Relaxed structures: Ca0.5Pb0.5HfO3/Sr0.5Pb0.5HfO3 on Sr0.5Pb0.5HfO3(001)

Each layer is strained to the substrate's lattice, and an alloy is one ordered cell. In a superlattice, the layers' middles were held while the interfaces relaxed.

Bulk Ca0.5Pb0.5HfO3, strained in its (001) plane, started from a⁻a⁻c⁺ tilts (Ca0.5Pb0.5HfO3), relaxed in r2SCAN:
{"group": "P2_1/m", "cell": {"a": 5.797, "b": 8.039, "c": 5.797, "beta": 90.0}, "sites": [["Ca", "2e", 0.4914, 0.25, 0.0376], ["Hf", "2a", 0, 0, 0], ["Hf", "2d", 0.5, 0, 0.5], ["O", "2e", 0.0968, 0.75, 0.0011], ["O", "2e", 0.4243, 0.75, 0.5402], ["O", "4f", 0.2212, 0.0432, 0.2787], ["O", "4f", 0.2902, 0.0506, 0.7896], ["Pb", "2e", 0.0147, 0.25, 0.5189]]}

Bulk Ca0.5Pb0.5HfO3, strained in its (001) plane, started from a⁻a⁻c⁻ tilts (Ca0.5Pb0.5HfO3), relaxed in r2SCAN:
{"group": "P2/c", "cell": {"a": 5.797, "b": 5.797, "c": 8.035, "beta": 90.0}, "sites": [["Ca", "2f", 0.5, 0.4836, 0.25], ["Hf", "2c", 0, 0.5, 0], ["Hf", "2d", 0.5, 0, 0], ["O", "2e", 0, 0.4187, 0.75], ["O", "2f", 0.5, 0.1032, 0.75], ["O", "4g", 0.2565, 0.2561, 0.0528], ["O", "4g", 0.2566, 0.2562, 0.4472], ["Pb", "2e", 0, 0.0235, 0.25]]}

A superlattice of the two layers (5 Ca, 24 Hf, 72 O, 12 Pb and 7 Sr atoms), relaxed in r2SCAN:
120
Lattice="5.797 0 0 0 5.797 0 0 0 48.7357" pbc="T T T"
Hf 5.796 5.792 0.002
O 4.464 4.211 0.338
O 4.098 1.214 0.352
O 0.556 0.013 2.01
Pb 5.722 2.812 1.987
O 2.458 3.113 2.011
Ca 2.947 5.568 2.01
O 4.11 1.213 3.609
O 4.52 4.177 3.667
Hf 0 0.004 4.019
Hf 2.903 2.895 4.018
O 1.279 1.619 4.366
O 1.686 4.579 4.418
Ca 2.848 0.217 6.028
O 3.338 2.665 6.028
Pb 0.087 3.011 6.026
O 5.236 5.789 6.028
O 1.682 4.577 7.631
O 1.282 1.616 7.691
Hf 0 0 8.039
Hf 2.898 2.898 8.039
O 4.115 1.22 8.446
O 4.515 4.181 8.386
O 0.561 0.007 10.048
Pb 5.712 2.789 10.048
O 2.46 3.131 10.048
Ca 2.948 5.579 10.048
O 4.115 1.22 11.651
O 4.515 4.181 11.711
Hf 0 0 12.058
Hf 2.898 2.898 12.058
O 1.282 1.616 12.405
O 1.682 4.577 12.465
Ca 2.849 0.218 14.067
O 3.337 2.666 14.067
Pb 0.085 3.008 14.067
O 5.236 5.79 14.067
O 1.278 1.62 15.725
O 1.687 4.581 15.673
Hf 0 0.003 16.073
Hf 2.901 2.895 16.074
O 4.518 4.179 16.426
O 4.112 1.215 16.483
O 0.56 0.015 18.077
Pb 5.719 2.807 18.1
O 2.455 3.114 18.076
Ca 2.947 5.568 18.076
O 4.1 1.215 19.729
O 4.462 4.212 19.745
Hf 2.88 2.884 20.09
Hf 5.795 5.79 20.081
O 1.271 1.607 20.431
O 1.601 4.507 20.434
Sr 2.864 0.122 22.13
O 3.298 2.819 22.125
Pb 0.076 2.988 22.148
O 5.378 5.757 22.125
O 1.315 1.585 23.847
O 1.627 4.521 23.894
Hf 5.792 0.002 24.168
Hf 2.903 2.894 24.171
O 4.165 1.267 24.458
O 4.486 4.208 24.498
O 0.399 0.063 26.214
Pb 5.744 2.822 26.217
O 2.509 2.951 26.215
Sr 2.921 5.669 26.218
O 4.5 4.195 27.933
O 4.154 1.258 27.998
Hf 2.897 2.899 28.259
Hf 0.001 5.796 28.258
O 1.646 4.543 28.521
O 1.297 1.603 28.585
Sr 2.875 0.129 30.306
O 3.285 2.853 30.304
Pb 0.047 2.974 30.304
O 5.404 5.727 30.304
O 1.295 1.605 32.02
O 1.647 4.544 32.094
Hf 0 0 32.348
Hf 2.898 2.898 32.348
O 4.15 1.253 32.602
O 4.502 4.192 32.677
O 0.391 0.072 34.397
Pb 5.75 2.822 34.397
O 2.515 2.939 34.397
Sr 2.923 5.671 34.397
O 4.502 4.192 36.117
O 4.15 1.253 36.191
Hf 0 0 36.445
Hf 2.898 2.898 36.445
O 1.647 4.544 36.699
O 1.295 1.605 36.774
Sr 2.874 0.126 38.493
O 3.282 2.858 38.493
Pb 0.047 2.975 38.493
O 5.406 5.725 38.493
O 1.295 1.605 40.219
O 1.648 4.545 40.284
Hf 0.001 0 40.544
Hf 2.898 2.899 40.543
O 4.15 1.254 40.799
O 4.503 4.191 40.869
O 0.394 0.062 42.592
Pb 5.75 2.827 42.589
O 2.512 2.95 42.591
Sr 2.922 5.669 42.588
O 4.488 4.205 44.314
O 4.159 1.263 44.358
Hf 5.792 0.004 44.642
Hf 2.905 2.895 44.64
O 1.628 4.524 44.914
O 1.309 1.59 44.962
Sr 2.865 0.123 46.684
O 3.293 2.821 46.69
Pb 0.077 2.989 46.667
O 5.381 5.757 46.689
O 1.269 1.611 48.39
O 1.603 4.511 48.388
Hf 2.882 2.885 48.73
